Relaxed structures from a DFT study of F at the Σ3 (112)[1-10] symmetric tilt grain boundary in fcc Rh

They can include metastable forms and reference structures, such as a clean host or a free molecule. Learned potentials proposed many of the starting structures, and made any amorphous part.

A periodic cell (1 F and 127 Rh atoms), relaxed in r2SCAN with the first 24 atoms held:
128
Lattice="5.3749 6.5829 0 -5.3749 6.5829 0 0 0 25.2378" pbc="T T T"
Rh 0.672 1.58 0.533
Rh -2.016 8.163 0.533
Rh 0.672 8.163 0.533
Rh 3.359 8.163 0.533
Rh -3.359 6.036 1.347
Rh -0.672 6.036 1.347
Rh 2.016 6.036 1.347
Rh 4.703 6.036 1.347
Rh -2.016 3.812 1.971
Rh 0.672 3.812 1.971
Rh -2.016 10.395 1.971
Rh 0.672 10.395 1.971
Rh -4.703 7.104 23.267
Rh -2.016 7.104 23.267
Rh 0.672 7.104 23.267
Rh 3.359 7.104 23.267
Rh -0.672 2.744 23.891
Rh 2.016 2.744 23.891
Rh -0.672 9.327 23.891
Rh 2.016 9.327 23.891
Rh -2.016 4.871 24.705
Rh 0.672 4.871 24.705
Rh 3.359 4.871 24.705
Rh 0.672 11.454 24.705
Rh -0.672 1.645 2.818
Rh -3.361 8.226 2.817
Rh -0.672 8.228 2.816
Rh 2.017 8.226 2.817
Rh -4.704 6.019 3.642
Rh -2.015 6.018 3.642
Rh 0.672 6.018 3.642
Rh 3.36 6.02 3.643
Rh -0.673 3.828 4.34
Rh 2.015 3.831 4.338
Rh -0.673 10.413 4.339
Rh 2.014 10.414 4.337
Rh -2.014 8.224 5.147
Rh 0.669 8.224 5.148
Rh 0.676 1.643 5.16
Rh 3.355 8.225 5.16
Rh -3.363 6.03 5.949
Rh -0.673 6.033 5.949
Rh 4.702 6.027 5.949
Rh 2.017 6.03 5.95
Rh -2.017 3.83 6.669
Rh 0.673 3.83 6.669
Rh -2.013 10.409 6.673
Rh 0.669 10.409 6.673
Rh -0.674 1.648 7.471
Rh -3.363 8.217 7.468
Rh -0.673 8.219 7.473
Rh 2.016 8.217 7.469
Rh -4.709 6.031 8.281
Rh -2.023 6.033 8.267
Rh 0.679 6.034 8.267
Rh 3.365 6.031 8.281
Rh 2.022 3.84 8.983
Rh -0.673 3.874 8.993
Rh -0.674 10.413 9.009
Rh 2.005 10.423 8.983
Rh 0.664 1.641 9.795
Rh -2.034 8.217 9.8
Rh 0.687 8.217 9.8
Rh 3.365 8.225 9.795
Rh -0.674 6.037 10.574
Rh -3.365 6.055 10.646
Rh 2.018 6.054 10.646
Rh 4.702 6.037 10.652
Rh -2.023 3.827 11.277
Rh 0.677 3.828 11.277
Rh -2.008 10.37 11.293
Rh 0.662 10.37 11.292
Rh -0.674 1.698 12.093
Rh -3.41 8.294 12.075
Rh 2.062 8.295 12.076
F -0.675 7.507 12.2
Rh -3.364 5.001 13.146
Rh 2.014 5.001 13.146
Rh -0.675 11.559 13.149
Rh -0.675 4.936 13.175
Rh -4.705 7.116 13.966
Rh 3.359 7.116 13.966
Rh -2.025 7.168 13.965
Rh 0.678 7.169 13.965
Rh -0.673 2.762 14.611
Rh 2.012 2.777 14.571
Rh 2.015 9.36 14.571
Rh -0.674 9.356 14.66
Rh -2.02 4.935 15.441
Rh 0.672 4.935 15.442
Rh 3.356 4.938 15.437
Rh 0.67 11.521 15.437
Rh -3.341 7.145 16.232
Rh 1.994 7.146 16.231
Rh 4.701 7.147 16.259
Rh -0.673 7.151 16.265
Rh -2.02 2.751 16.957
Rh 0.674 2.75 16.957
Rh -2.019 9.339 16.966
Rh 0.673 9.339 16.966
Rh -3.361 4.942 17.771
Rh -0.673 4.937 17.772
Rh 2.015 4.942 17.771
Rh -0.673 11.524 17.772
Rh -4.703 7.131 18.562
Rh -2.018 7.128 18.57
Rh 0.673 7.128 18.57
Rh 3.358 7.131 18.561
Rh -0.673 2.744 19.286
Rh 2.015 2.749 19.283
Rh -0.674 9.332 19.289
Rh 2.014 9.332 19.282
Rh -2.017 4.938 20.089
Rh 0.671 4.938 20.09
Rh 3.36 4.943 20.09
Rh 0.67 11.525 20.09
Rh -3.359 7.128 20.896
Rh -0.672 7.127 20.901
Rh 2.015 7.128 20.896
Rh 4.703 7.126 20.91
Rh -2.016 2.73 21.595
Rh 0.671 2.73 21.596
Rh -2.016 9.314 21.594
Rh 0.672 9.314 21.594
Rh -3.359 4.937 22.422
Rh -0.672 4.938 22.422
Rh 2.015 4.938 22.422
Rh -0.672 11.518 22.423

A periodic cell (1 F and 127 Rh atoms), relaxed in r2SCAN with the first 24 atoms held:
128
Lattice="5.3749 6.5829 0 -5.3749 6.5829 0 0 0 25.2378" pbc="T T T"
Rh 0.672 1.58 0.533
Rh -2.016 8.163 0.533
Rh 0.672 8.163 0.533
Rh 3.359 8.163 0.533
Rh -3.359 6.036 1.347
Rh -0.672 6.036 1.347
Rh 2.016 6.036 1.347
Rh 4.703 6.036 1.347
Rh -2.016 3.812 1.971
Rh 0.672 3.812 1.971
Rh -2.016 10.395 1.971
Rh 0.672 10.395 1.971
Rh -4.703 7.104 23.267
Rh -2.016 7.104 23.267
Rh 0.672 7.104 23.267
Rh 3.359 7.104 23.267
Rh -0.672 2.744 23.891
Rh 2.016 2.744 23.891
Rh -0.672 9.327 23.891
Rh 2.016 9.327 23.891
Rh -2.016 4.871 24.705
Rh 0.672 4.871 24.705
Rh 3.359 4.871 24.705
Rh 0.672 11.454 24.705
Rh -0.672 1.642 2.816
Rh -3.36 8.228 2.814
Rh -0.672 8.225 2.813
Rh 2.017 8.228 2.814
Rh -4.705 6.02 3.643
Rh 3.361 6.02 3.643
Rh -2.019 6.022 3.652
Rh 0.675 6.022 3.652
Rh -0.673 3.83 4.337
Rh 2.015 3.831 4.335
Rh -0.673 10.417 4.337
Rh 2.014 10.414 4.334
Rh -2.015 8.231 5.147
Rh 0.67 8.232 5.147
Rh 0.671 1.644 5.15
Rh 3.36 8.227 5.15
Rh -3.359 6.037 5.947
Rh 2.013 6.037 5.947
Rh -0.674 6.046 5.961
Rh 4.701 6.036 5.964
Rh -2.015 3.835 6.665
Rh 0.672 3.835 6.665
Rh -2.013 10.419 6.664
Rh 0.67 10.419 6.664
Rh -0.673 1.634 7.48
Rh -3.361 8.225 7.468
Rh -0.673 8.229 7.469
Rh 2.016 8.225 7.468
Rh -4.711 6.033 8.303
Rh -2.02 6.039 8.281
Rh 0.676 6.039 8.281
Rh 3.367 6.033 8.303
Rh -0.674 3.849 8.977
Rh 2.026 3.862 8.979
Rh 2.001 10.447 8.979
Rh -0.674 10.453 8.982
Rh 0.685 1.654 9.778
Rh -2.013 8.227 9.793
Rh 0.666 8.227 9.792
Rh 3.344 8.237 9.778
Rh -3.353 6.063 10.647
Rh 2.006 6.063 10.646
Rh -0.673 6.053 10.651
Rh -2.013 3.823 11.277
Rh 0.666 3.824 11.277
Rh -2.025 10.4 11.262
Rh 0.678 10.399 11.263
F 4.702 6.244 11.425
Rh -0.674 1.692 12.051
Rh -3.355 8.295 12.08
Rh -0.674 8.297 12.081
Rh 2.007 8.294 12.08
Rh -3.364 4.994 13.143
Rh 2.015 4.994 13.142
Rh -0.675 4.998 13.154
Rh -0.674 11.532 13.151
Rh -4.703 7.132 13.977
Rh -2.018 7.122 13.961
Rh 0.671 7.122 13.961
Rh 3.357 7.132 13.978
Rh -0.674 2.766 14.57
Rh 2.012 2.764 14.584
Rh 2.015 9.346 14.584
Rh -0.674 9.358 14.583
Rh -2.017 4.933 15.434
Rh 0.669 4.934 15.434
Rh 3.353 4.929 15.441
Rh 0.674 11.512 15.441
Rh -3.358 7.135 16.263
Rh -0.673 7.138 16.258
Rh 2.012 7.135 16.263
Rh 4.702 7.136 16.265
Rh -2.016 2.743 16.95
Rh 0.669 2.744 16.949
Rh -2.016 9.325 16.953
Rh 0.67 9.325 16.953
Rh -3.361 4.93 17.767
Rh -0.673 4.928 17.769
Rh 2.014 4.93 17.767
Rh -0.673 11.514 17.768
Rh -4.703 7.123 18.572
Rh -2.016 7.123 18.569
Rh 0.671 7.123 18.569
Rh 3.358 7.123 18.572
Rh -0.673 2.743 19.282
Rh 2.014 2.744 19.282
Rh -0.673 9.326 19.284
Rh 2.015 9.327 19.282
Rh -2.016 4.935 20.088
Rh 0.671 4.935 20.088
Rh 3.358 4.935 20.089
Rh 0.671 11.517 20.089
Rh -3.359 7.122 20.901
Rh -0.672 7.122 20.901
Rh 2.015 7.123 20.901
Rh 4.703 7.123 20.902
Rh -2.016 2.727 21.593
Rh 0.671 2.727 21.593
Rh -2.016 9.31 21.593
Rh 0.672 9.31 21.593
Rh -3.359 4.935 22.422
Rh -0.672 4.935 22.423
Rh 2.016 4.935 22.422
Rh -0.672 11.517 22.422

A periodic cell (1 F and 127 Rh atoms), relaxed in r2SCAN with the first 24 atoms held:
128
Lattice="5.3749 6.5829 0 -5.3749 6.5829 0 0 0 25.2378" pbc="T T T"
Rh 0.672 1.58 0.533
Rh -2.016 8.163 0.533
Rh 0.672 8.163 0.533
Rh 3.359 8.163 0.533
Rh -3.359 6.036 1.347
Rh -0.672 6.036 1.347
Rh 2.016 6.036 1.347
Rh 4.703 6.036 1.347
Rh -2.016 3.812 1.971
Rh 0.672 3.812 1.971
Rh -2.016 10.395 1.971
Rh 0.672 10.395 1.971
Rh -4.703 7.104 23.267
Rh -2.016 7.104 23.267
Rh 0.672 7.104 23.267
Rh 3.359 7.104 23.267
Rh -0.672 2.744 23.891
Rh 2.016 2.744 23.891
Rh -0.672 9.327 23.891
Rh 2.016 9.327 23.891
Rh -2.016 4.871 24.705
Rh 0.672 4.871 24.705
Rh 3.359 4.871 24.705
Rh 0.672 11.454 24.705
Rh -0.673 1.645 2.818
Rh -3.359 8.226 2.816
Rh -0.672 8.226 2.816
Rh 2.015 8.228 2.818
Rh -4.704 6.018 3.645
Rh -2.015 6.015 3.643
Rh 0.673 6.018 3.645
Rh 3.359 6.014 3.646
Rh 2.016 3.827 4.339
Rh -0.675 10.41 4.339
Rh -0.667 3.83 4.351
Rh 2.009 10.413 4.35
Rh 0.673 1.64 5.15
Rh 0.67 8.222 5.15
Rh -2.016 8.225 5.155
Rh 3.359 8.223 5.151
Rh -3.362 6.034 5.955
Rh -0.671 6.034 5.955
Rh 2.015 6.029 5.957
Rh 4.701 6.028 5.957
Rh -2.016 3.838 6.677
Rh 0.676 3.828 6.673
Rh -2.015 10.41 6.689
Rh 0.668 10.411 6.673
Rh -0.673 1.634 7.467
Rh -3.356 8.222 7.472
Rh -0.677 8.222 7.472
Rh 2.014 8.216 7.467
Rh -4.708 6.026 8.292
Rh -2.015 6.03 8.288
Rh 0.677 6.026 8.292
Rh 3.359 6.007 8.303
Rh -0.673 3.843 8.971
Rh 2.023 3.829 9.028
Rh -0.683 10.412 9.029
Rh 2.013 10.426 8.971
Rh 0.684 1.642 9.8
Rh -2.017 8.231 9.806
Rh 0.656 8.225 9.801
Rh 3.358 8.211 9.798
Rh 2.011 6.049 10.623
Rh 4.705 6.05 10.624
Rh -3.361 6.062 10.66
Rh -0.674 6.062 10.66
Rh -2.017 3.824 11.272
Rh 0.623 3.817 11.257
Rh 0.718 10.4 11.257
F -2.017 10.373 12.043
Rh -0.681 1.693 12.08
Rh -3.376 8.294 12.067
Rh -0.661 8.297 12.067
Rh 2.02 8.276 12.08
Rh -3.352 5.005 13.149
Rh -0.685 5.005 13.15
Rh 1.957 5.023 13.098
Rh -0.619 11.606 13.098
Rh -2.017 7.144 13.944
Rh -4.711 7.11 13.952
Rh 0.676 7.11 13.952
Rh 3.357 7.126 13.953
Rh -0.67 2.766 14.583
Rh 2.006 2.762 14.606
Rh -0.668 9.345 14.607
Rh 2.01 9.348 14.584
Rh -2.017 4.937 15.43
Rh 0.666 4.928 15.431
Rh 3.357 4.938 15.403
Rh 0.674 11.512 15.431
Rh 2.013 7.139 16.246
Rh 4.701 7.138 16.247
Rh -3.361 7.146 16.252
Rh -0.673 7.146 16.252
Rh -2.017 9.334 16.947
Rh -2.017 2.746 16.951
Rh 0.666 2.747 16.957
Rh 0.675 9.329 16.957
Rh -3.361 4.938 17.758
Rh -0.673 4.938 17.758
Rh 2.015 4.936 17.758
Rh -0.675 11.518 17.758
Rh -4.706 7.127 18.566
Rh -2.016 7.125 18.565
Rh 0.673 7.127 18.566
Rh 3.359 7.125 18.563
Rh -0.674 2.745 19.282
Rh 2.015 2.746 19.281
Rh -0.674 9.329 19.281
Rh 2.015 9.328 19.282
Rh -2.016 4.937 20.081
Rh 0.673 4.936 20.083
Rh 3.359 4.937 20.082
Rh 0.67 11.519 20.083
Rh -3.36 7.124 20.897
Rh -0.673 7.124 20.897
Rh 2.014 7.125 20.898
Rh 4.703 7.124 20.899
Rh -2.016 2.73 21.592
Rh 0.671 2.729 21.593
Rh -2.016 9.312 21.591
Rh 0.672 9.312 21.593
Rh -3.36 4.937 22.42
Rh -0.672 4.937 22.42
Rh 2.016 4.937 22.42
Rh -0.672 11.519 22.419

A periodic cell (1 F and 128 Rh atoms), relaxed in r2SCAN with the first 24 atoms held:
129
Lattice="5.3749 6.5829 0 -5.3749 6.5829 0 0 0 25.2378" pbc="T T T"
Rh 0.672 1.58 0.533
Rh -2.016 8.163 0.533
Rh 0.672 8.163 0.533
Rh 3.359 8.163 0.533
Rh -3.359 6.036 1.347
Rh -0.672 6.036 1.347
Rh 2.016 6.036 1.347
Rh 4.703 6.036 1.347
Rh -2.016 3.812 1.971
Rh 0.672 3.812 1.971
Rh -2.016 10.395 1.971
Rh 0.672 10.395 1.971
Rh -4.703 7.104 23.267
Rh -2.016 7.104 23.267
Rh 0.672 7.104 23.267
Rh 3.359 7.104 23.267
Rh -0.672 2.744 23.891
Rh 2.016 2.744 23.891
Rh -0.672 9.327 23.891
Rh 2.016 9.327 23.891
Rh -2.016 4.871 24.705
Rh 0.672 4.871 24.705
Rh 3.359 4.871 24.705
Rh 0.672 11.454 24.705
Rh -0.672 1.654 2.807
Rh -3.359 8.238 2.806
Rh -0.671 8.237 2.807
Rh 2.016 8.237 2.807
Rh -4.705 6.039 3.63
Rh -2.012 6.039 3.631
Rh 0.678 6.039 3.624
Rh 3.354 6.038 3.624
Rh -0.671 3.854 4.316
Rh 2.015 3.851 4.316
Rh -0.674 10.437 4.315
Rh 2.015 10.435 4.308
Rh 0.672 1.672 5.131
Rh -2.015 8.254 5.131
Rh 0.673 8.254 5.136
Rh 3.36 8.253 5.135
Rh -3.359 6.075 5.918
Rh -0.66 6.071 5.916
Rh 2.015 6.064 5.929
Rh 4.691 6.071 5.916
Rh -2.012 3.87 6.621
Rh 0.675 3.872 6.632
Rh -2.016 10.454 6.631
Rh 0.671 10.453 6.622
Rh -0.674 1.69 7.448
Rh -0.669 8.273 7.448
Rh -3.359 8.277 7.454
Rh 2.016 8.266 7.451
Rh -4.726 6.093 8.195
Rh -1.989 6.094 8.196
Rh 0.678 6.096 8.258
Rh 3.356 6.095 8.257
Rh -0.671 3.908 8.926
Rh 2.016 3.907 8.936
Rh -0.673 10.491 8.926
Rh 2.016 10.457 8.899
Rh 0.678 1.719 9.798
Rh -2.021 8.302 9.799
Rh 0.665 8.277 9.793
Rh 3.367 8.277 9.792
Rh -3.359 6.035 10.322
Rh -0.683 6.145 10.636
Rh 4.715 6.144 10.637
Rh 2.017 6.145 10.652
Rh -2.026 3.91 11.212
Rh 0.625 3.952 11.189
Rh -1.968 10.534 11.189
Rh 0.683 10.493 11.212
Rh -0.66 1.798 12.101
Rh -0.683 8.38 12.102
Rh 2.015 8.37 12.099
Rh -3.36 8.693 12.215
F -3.358 6.544 12.272
Rh -0.688 4.949 13.173
Rh 2.015 4.919 13.159
Rh -0.656 11.532 13.173
Rh -3.36 4.658 13.279
Rh 0.686 7.088 13.94
Rh 3.347 7.087 13.939
Rh -4.764 7.117 14.051
Rh -1.954 7.117 14.051
Rh -0.681 2.731 14.635
Rh -0.663 9.314 14.635
Rh 2.015 2.729 14.71
Rh 2.016 9.244 14.705
Rh -2.008 4.892 15.502
Rh 0.669 4.905 15.46
Rh 3.361 4.904 15.46
Rh 0.664 11.475 15.502
Rh -3.359 7.11 16.295
Rh -0.667 7.101 16.283
Rh 2.017 7.08 16.285
Rh 4.699 7.101 16.284
Rh -2.015 2.703 17.009
Rh 0.665 2.717 17
Rh -2.008 9.3 17.001
Rh 0.673 9.285 17.008
Rh -3.359 4.907 17.801
Rh -0.663 4.905 17.806
Rh 2.016 4.896 17.8
Rh -0.681 11.488 17.806
Rh -4.706 7.102 18.594
Rh -2.01 7.102 18.594
Rh 0.676 7.097 18.589
Rh 3.357 7.097 18.59
Rh -0.674 2.724 19.318
Rh 2.015 2.724 19.313
Rh -0.669 9.306 19.317
Rh 2.016 9.302 19.317
Rh -2.016 4.919 20.109
Rh 0.674 4.919 20.112
Rh 3.358 4.919 20.112
Rh 0.673 11.502 20.109
Rh -3.359 7.11 20.911
Rh -0.67 7.11 20.913
Rh 2.016 7.108 20.926
Rh 4.702 7.11 20.913
Rh -2.015 2.716 21.611
Rh 0.673 2.715 21.61
Rh -2.016 9.298 21.61
Rh 0.672 9.299 21.611
Rh -3.359 4.929 22.432
Rh -0.671 4.93 22.433
Rh 2.016 4.928 22.433
Rh -0.672 11.512 22.434

A periodic cell (1 F and 127 Rh atoms), relaxed in r2SCAN with the first 24 atoms held:
128
Lattice="5.3749 6.5829 0 -5.3749 6.5829 0 0 0 25.2378" pbc="T T T"
Rh 0.672 1.58 0.533
Rh -2.016 8.163 0.533
Rh 0.672 8.163 0.533
Rh 3.359 8.163 0.533
Rh -3.359 6.036 1.347
Rh -0.672 6.036 1.347
Rh 2.016 6.036 1.347
Rh 4.703 6.036 1.347
Rh -2.016 3.812 1.971
Rh 0.672 3.812 1.971
Rh -2.016 10.395 1.971
Rh 0.672 10.395 1.971
Rh -4.703 7.104 23.267
Rh -2.016 7.104 23.267
Rh 0.672 7.104 23.267
Rh 3.359 7.104 23.267
Rh -0.672 2.744 23.891
Rh 2.016 2.744 23.891
Rh -0.672 9.327 23.891
Rh 2.016 9.327 23.891
Rh -2.016 4.871 24.705
Rh 0.672 4.871 24.705
Rh 3.359 4.871 24.705
Rh 0.672 11.454 24.705
Rh -0.672 1.64 2.815
Rh -3.364 8.23 2.814
Rh -0.672 8.227 2.812
Rh 2.02 8.231 2.814
Rh -4.706 6.025 3.649
Rh -2.016 6.023 3.642
Rh 0.672 6.023 3.641
Rh 3.362 6.025 3.649
Rh -0.674 3.84 4.325
Rh -0.674 10.415 4.329
Rh 2.021 3.837 4.354
Rh 2.006 10.42 4.354
Rh -2.015 8.229 5.139
Rh 0.67 8.23 5.139
Rh 0.668 1.649 5.151
Rh 3.361 8.232 5.152
Rh 4.701 6.033 5.977
Rh -3.359 6.052 5.958
Rh -0.674 6.066 5.965
Rh 2.012 6.053 5.957
Rh -2.068 10.425 6.634
Rh 0.723 10.426 6.637
Rh -1.998 3.845 6.657
Rh 0.655 3.845 6.658
Rh -0.674 1.641 7.476
Rh -3.36 8.239 7.48
Rh -0.674 8.192 7.47
Rh 2.012 8.24 7.481
Rh -2.018 6.043 8.287
Rh 0.675 6.043 8.286
Rh -4.699 6.053 8.301
Rh 3.356 6.052 8.3
F -0.672 10.261 8.456
Rh -0.673 3.856 8.976
Rh 1.974 3.863 8.979
Rh 2.055 10.447 8.979
Rh 0.669 1.649 9.813
Rh -2.026 8.219 9.82
Rh 0.678 8.219 9.82
Rh 3.359 8.232 9.812
Rh -3.368 6.066 10.648
Rh 2.022 6.065 10.647
Rh 4.702 6.065 10.643
Rh -0.673 6.065 10.657
Rh -1.997 10.442 11.21
Rh 0.651 10.443 11.211
Rh -2.018 3.829 11.274
Rh 0.672 3.829 11.274
Rh -0.674 1.707 12.087
Rh -3.357 8.309 12.086
Rh -0.674 8.324 12.075
Rh 2.009 8.307 12.086
Rh -3.37 4.971 13.136
Rh -0.674 4.982 13.147
Rh 2.021 4.971 13.136
Rh -0.674 11.565 13.124
Rh -2.02 7.104 13.945
Rh 0.674 7.105 13.945
Rh -4.704 7.109 13.953
Rh 3.358 7.109 13.953
Rh 2.015 2.748 14.592
Rh -0.674 2.751 14.584
Rh -0.674 9.329 14.583
Rh 2.012 9.331 14.592
Rh -2.019 4.919 15.424
Rh 0.672 4.92 15.424
Rh 3.359 4.916 15.424
Rh 0.668 11.499 15.424
Rh -0.673 7.125 16.249
Rh -3.36 7.126 16.251
Rh 2.014 7.126 16.251
Rh 4.702 7.125 16.251
Rh -2.017 2.733 16.95
Rh 0.67 2.733 16.95
Rh -2.016 9.314 16.95
Rh 0.669 9.314 16.95
Rh -3.361 4.922 17.76
Rh -0.673 4.923 17.762
Rh 2.015 4.922 17.761
Rh -0.673 11.504 17.761
Rh -4.704 7.115 18.563
Rh -2.016 7.115 18.564
Rh 0.671 7.115 18.564
Rh 3.359 7.115 18.563
Rh -0.673 2.737 19.28
Rh 2.014 2.736 19.282
Rh -0.673 9.319 19.282
Rh 2.014 9.319 19.282
Rh -2.017 4.929 20.083
Rh 0.672 4.929 20.084
Rh 3.359 4.929 20.084
Rh 0.671 11.512 20.084
Rh -3.36 7.118 20.897
Rh -0.673 7.117 20.898
Rh 2.014 7.118 20.897
Rh 4.702 7.118 20.898
Rh -2.016 2.723 21.591
Rh 0.672 2.724 21.591
Rh -2.016 9.306 21.592
Rh 0.671 9.306 21.592
Rh -3.359 4.933 22.419
Rh -0.672 4.933 22.42
Rh 2.015 4.934 22.42
Rh -0.672 11.516 22.421

A periodic cell (1 F and 127 Rh atoms), relaxed in r2SCAN with the first 24 atoms held:
128
Lattice="5.3749 6.5829 0 -5.3749 6.5829 0 0 0 25.2378" pbc="T T T"
Rh 0.672 1.58 0.533
Rh -2.016 8.163 0.533
Rh 0.672 8.163 0.533
Rh 3.359 8.163 0.533
Rh -3.359 6.036 1.347
Rh -0.672 6.036 1.347
Rh 2.016 6.036 1.347
Rh 4.703 6.036 1.347
Rh -2.016 3.812 1.971
Rh 0.672 3.812 1.971
Rh -2.016 10.395 1.971
Rh 0.672 10.395 1.971
Rh -4.703 7.104 23.267
Rh -2.016 7.104 23.267
Rh 0.672 7.104 23.267
Rh 3.359 7.104 23.267
Rh -0.672 2.744 23.891
Rh 2.016 2.744 23.891
Rh -0.672 9.327 23.891
Rh 2.016 9.327 23.891
Rh -2.016 4.871 24.705
Rh 0.672 4.871 24.705
Rh 3.359 4.871 24.705
Rh 0.672 11.454 24.705
Rh -0.669 1.644 2.823
Rh -3.359 8.225 2.814
Rh -0.673 8.225 2.814
Rh 2.011 8.226 2.823
Rh -4.705 6.02 3.643
Rh -2.015 6.018 3.646
Rh 0.674 6.021 3.643
Rh 3.359 6.02 3.645
Rh -0.671 3.835 4.334
Rh 2.017 3.832 4.337
Rh -0.675 10.414 4.337
Rh 2.013 10.418 4.334
Rh 0.674 1.642 5.152
Rh -2.017 8.224 5.151
Rh 0.668 8.226 5.152
Rh 3.359 8.234 5.152
Rh -3.357 6.036 5.954
Rh -0.677 6.037 5.955
Rh 2.015 6.032 5.956
Rh 4.7 6.032 5.956
Rh -2.015 3.837 6.668
Rh 0.663 3.831 6.659
Rh -2.015 10.408 6.682
Rh 0.681 10.413 6.659
Rh -0.674 1.639 7.466
Rh -3.38 8.21 7.454
Rh -0.654 8.21 7.455
Rh 2.015 8.223 7.465
Rh -4.696 6.02 8.298
Rh 0.663 6.022 8.297
Rh 3.358 6.038 8.29
Rh -2.017 6.061 8.32
Rh -0.687 3.846 8.975
Rh 1.97 3.874 8.964
Rh 2.029 10.429 8.976
Rh -0.629 10.456 8.964
F -2.012 8.691 9.649
Rh 0.639 1.615 9.803
Rh 0.703 8.199 9.804
Rh 3.358 8.226 9.802
Rh -0.67 6.067 10.649
Rh 2.023 6.046 10.662
Rh 4.692 6.047 10.662
Rh -3.365 6.068 10.652
Rh -2.017 3.832 11.274
Rh 0.68 3.807 11.277
Rh -2.018 10.34 11.326
Rh 0.662 10.39 11.277
Rh -0.681 1.693 12.091
Rh -3.364 8.251 12.054
Rh -0.671 8.25 12.053
Rh 2.021 8.276 12.091
Rh -3.359 4.997 13.147
Rh -0.675 4.997 13.147
Rh 2.017 5 13.146
Rh -0.677 11.582 13.146
Rh -4.694 7.131 13.962
Rh -2.017 7.127 13.95
Rh 0.661 7.131 13.961
Rh 3.358 7.122 13.97
Rh -0.672 2.766 14.593
Rh 2.016 2.77 14.586
Rh 2.013 9.35 14.593
Rh -0.676 9.353 14.587
Rh -2.017 4.936 15.431
Rh 0.673 4.941 15.425
Rh 3.358 4.939 15.435
Rh 0.667 11.523 15.425
Rh -3.361 7.145 16.258
Rh -0.673 7.145 16.258
Rh 2.014 7.143 16.261
Rh 4.702 7.144 16.261
Rh -2.017 9.331 16.95
Rh -2.017 2.748 16.952
Rh 0.67 2.751 16.953
Rh 0.671 9.334 16.953
Rh -3.36 4.937 17.764
Rh -0.674 4.937 17.765
Rh 2.013 4.936 17.766
Rh -0.672 11.52 17.766
Rh -4.703 7.127 18.57
Rh -2.016 7.126 18.57
Rh 0.67 7.128 18.57
Rh 3.359 7.127 18.573
Rh -0.673 2.748 19.282
Rh 2.015 2.747 19.281
Rh -0.674 9.33 19.281
Rh 2.014 9.331 19.282
Rh -2.016 4.938 20.088
Rh 0.671 4.938 20.086
Rh 3.359 4.937 20.088
Rh 0.671 11.521 20.086
Rh -3.36 7.126 20.901
Rh -0.672 7.126 20.902
Rh 2.014 7.125 20.901
Rh 4.703 7.125 20.901
Rh -2.016 2.73 21.592
Rh 0.671 2.731 21.593
Rh -2.016 9.313 21.594
Rh 0.672 9.313 21.593
Rh -3.359 4.936 22.421
Rh -0.672 4.937 22.422
Rh 2.016 4.937 22.422
Rh -0.672 11.52 22.422
